Relaxed structures: Cu2TeBr6

Sheets with different numbers of (0001) layers were taken from layered Cu2TeBr6, stacked as in the bulk. Indices refer to the conventional cell of the ordered crystal (R-3). Each sheet stands free in vacuum, and its atoms and in-plane lattice relaxed.

Cu2TeBr6 (R-3), relaxed in HSE06+D3 (VASP):
{"group": "R-3", "cell": {"a": 6.841, "c": 19.805}, "sites": [["Br", "18f", 0.0061, 0.3493, 0.7474], ["Cu", "6c", 0, 0, 0.262], ["Te", "3a", 0, 0, 0]]}

Cu2TeBr6 (R-3), relaxed in rVV10 (our DFT code):
{"group": "R-3", "cell": {"a": 6.842, "c": 19.017}, "sites": [["Br", "18f", 0.0072, 0.3209, 0.5813], ["Cu", "6c", 0, 0, 0.2543], ["Te", "3a", 0, 0, 0]]}

A sheet of Cu2TeBr6 (R-3), 1 layer, relaxed in HSE06+D3 (VASP):
9
Lattice="6.8626 0 0 -3.4313 5.9432 0 0 0 16.2452" pbc="T T F"
Br 4.662 0.036 6.516
Br 1.132 1.888 6.516
Br 4.5 4.019 6.516
Cu 0 3.962 6.773
Te 0 0 8.123
Cu 3.431 1.981 9.473
Br -1.069 1.924 9.729
Br 2.3 4.056 9.729
Br -1.231 5.907 9.729

A sheet of Cu2TeBr6 (R-3), 1 layer, relaxed in rVV10 (our DFT code):
9
Lattice="6.8413 0 0 -3.4206 5.9247 0 0 0 16.2452" pbc="T T F"
Br 4.553 0.1 6.488
Br 1.231 1.931 6.488
Br 4.478 3.893 6.488
Cu 0 3.95 6.69
Te 0 0 8.123
Cu 3.421 1.975 9.555
Br -1.057 2.031 9.757
Br 2.19 3.993 9.757
Br -1.133 5.825 9.757

A sheet of Cu2TeBr6 (R-3), 1 layer, relaxed in r2SCAN+D3(BJ) (our DFT code):
9
Lattice="6.7964 0 0 -3.3982 5.8859 0 0 0 16.2452" pbc="T T F"
Br 4.547 0.059 6.525
Br 1.175 1.918 6.525
Br 4.472 3.909 6.525
Cu 0 3.924 6.78
Te 0 0 8.123
Cu 3.398 1.962 9.465
Br -1.074 1.977 9.721
Br 2.223 3.967 9.721
Br -1.149 5.827 9.721

A sheet of Cu2TeBr6 (R-3), 2 layers, relaxed in HSE06+D3 (VASP):
18
Lattice="6.8557 0 0 -3.4278 5.9372 0 0 0 22.5835" pbc="T T F"
Br 4.658 0.038 6.379
Br 1.132 1.885 6.379
Br 4.494 4.015 6.379
Cu 0 3.958 6.653
Te 0 0 7.981
Cu 3.428 1.979 9.408
Br -1.058 1.938 9.584
Br 2.279 4.052 9.584
Br -1.221 5.885 9.584
Br 4.486 0.042 12.999
Br 1.221 2.031 12.999
Br 4.577 3.864 12.999
Cu 0 0 13.175
Te 3.428 1.979 14.602
Cu 0 3.958 15.93
Br 2.296 0.094 16.205
Br 5.626 1.941 16.205
Br 2.361 3.901 16.205

A sheet of Cu2TeBr6 (R-3), 2 layers, relaxed in rVV10 (our DFT code):
18
Lattice="6.8398 0 0 -3.4199 5.9235 0 0 0 22.5835" pbc="T T F"
Br 4.547 0.103 6.477
Br 1.236 1.934 6.477
Br 4.477 3.886 6.477
Cu 0 3.949 6.69
Te 0 0 8.1
Cu 3.42 1.974 9.63
Br -1.047 2.042 9.738
Br 2.176 3.996 9.738
Br -1.128 5.81 9.738
Br 1.128 2.088 12.846
Br -2.176 3.902 12.846
Br 1.047 5.856 12.846
Cu 0 0 12.953
Te 3.42 1.974 14.484
Cu 0 3.949 15.894
Br 2.184 0.04 16.106
Br 5.713 1.871 16.106
Br 2.363 4.012 16.106

A sheet of Cu2TeBr6 (R-3), 2 layers, relaxed in r2SCAN+D3(BJ) (our DFT code):
18
Lattice="6.7847 0 0 -3.3923 5.8757 0 0 0 22.5835" pbc="T T F"
Br 4.538 0.062 6.516
Br 1.177 1.915 6.516
Br 4.462 3.899 6.516
Cu 0 3.917 6.79
Te 0 0 8.106
Cu 3.392 1.959 9.582
Br -1.057 1.988 9.71
Br 2.199 3.966 9.71
Br -1.142 5.797 9.71
Br 1.142 2.037 12.874
Br -2.199 3.868 12.874
Br 1.057 5.846 12.874
Cu 0 0 13.002
Te 3.392 1.959 14.477
Cu 0 3.917 15.793
Br 2.215 0.044 16.067
Br 5.639 1.896 16.067
Br 2.323 3.936 16.067
